Relaxed surfaces of WCoB (Pnma)

Miller indices refer to the conventional cell with roughly a = 5.7 Å, b = 3.2 Å, c = 6.6 Å. A slab's termination, or an adsorbate's site, needn't be the most stable one. Unless it was free, the lattice is the bulk crystal's, which may come from another functional.

A (210) slab with H2O added as an adsorbate (B16Co16H2OW16), relaxed in r2SCAN with the first 24 atoms held:
51
Lattice="6.5721 0 0 0 8.6153 0 0 0 22.3952" pbc="T T F"
B 2.464 2.226 6.222
B 0.822 6.534 6.222
W 1.195 4.288 6.475
W 2.091 8.595 6.475
Co 0.436 1.879 6.694
Co 2.85 6.186 6.694
Co 3.654 3.847 6.814
Co 6.204 8.154 6.814
B 5.68 3.427 7.134
B 4.178 7.734 7.134
W 4.429 1.43 7.186
W 5.429 5.737 7.186
B 0.81 0.418 8.283
B 2.476 4.725 8.283
W 2.146 2.39 8.507
W 1.14 6.698 8.507
Co 0.385 4.229 8.799
Co 2.901 8.536 8.799
Co 6.199 1.948 8.952
Co 3.659 6.256 8.952
W 4.45 3.804 9.274
W 5.408 8.111 9.274
B 4.117 1.476 9.48
B 5.741 5.784 9.48
B 0.829 2.836 10.415
B 2.458 7.14 10.415
W 1.164 0.506 10.619
W 2.122 4.811 10.623
Co 2.914 2.358 10.942
Co 0.372 6.668 10.934
Co 3.672 0.079 11.095
Co 6.184 4.394 11.112
W 5.43 1.929 11.391
W 4.425 6.207 11.389
B 4.094 3.89 11.612
B 5.76 8.196 11.605
W 1.148 2.871 12.702
B 0.887 5.189 12.743
W 2.138 7.186 12.704
B 2.399 0.879 12.759
Co 0.37 0.457 13.076
Co 2.929 4.767 13.091
Co 3.72 2.43 13.206
Co 6.14 6.751 13.175
W 4.481 0.019 13.412
W 5.383 4.298 13.498
B 5.754 2.055 13.677
B 4.102 6.403 13.665
O 5.96 4.657 15.63
H 6.067 5.618 15.706
H 0.259 4.266 15.777

A (210) slab with NH3 added as an adsorbate (B16Co16H3NW16), relaxed in r2SCAN with the first 24 atoms held:
52
Lattice="6.5721 0 0 0 8.6153 0 0 0 22.3952" pbc="T T F"
B 2.464 2.226 6.222
B 0.822 6.534 6.222
W 1.195 4.288 6.475
W 2.091 8.595 6.475
Co 0.436 1.879 6.694
Co 2.85 6.186 6.694
Co 3.654 3.847 6.814
Co 6.204 8.154 6.814
B 5.68 3.427 7.134
B 4.178 7.734 7.134
W 4.429 1.43 7.186
W 5.429 5.737 7.186
B 0.81 0.418 8.283
B 2.476 4.725 8.283
W 2.146 2.39 8.507
W 1.14 6.698 8.507
Co 0.385 4.229 8.799
Co 2.901 8.536 8.799
Co 6.199 1.948 8.952
Co 3.659 6.256 8.952
W 4.45 3.804 9.274
W 5.408 8.111 9.274
B 4.117 1.476 9.48
B 5.741 5.784 9.48
B 0.828 2.832 10.414
B 2.458 7.143 10.416
W 1.164 0.503 10.622
W 2.123 4.815 10.618
Co 2.914 2.361 10.933
Co 0.372 6.666 10.944
Co 3.672 0.087 11.114
Co 6.186 4.387 11.093
W 5.435 1.899 11.39
W 4.429 6.239 11.391
B 4.098 3.888 11.605
B 5.765 8.199 11.609
W 1.149 2.877 12.7
W 2.135 7.177 12.703
B 2.393 0.875 12.753
B 0.887 5.186 12.758
Co 0.35 0.455 13.096
Co 2.915 4.762 13.076
Co 3.717 2.437 13.175
Co 6.139 6.735 13.21
W 5.379 4.324 13.411
W 4.474 8.607 13.505
B 5.763 2.097 13.665
B 4.105 6.356 13.671
N 3.891 0.262 15.663
H 2.884 0.388 15.689
H 4.326 1.076 16.083
H 4.123 8.049 16.199
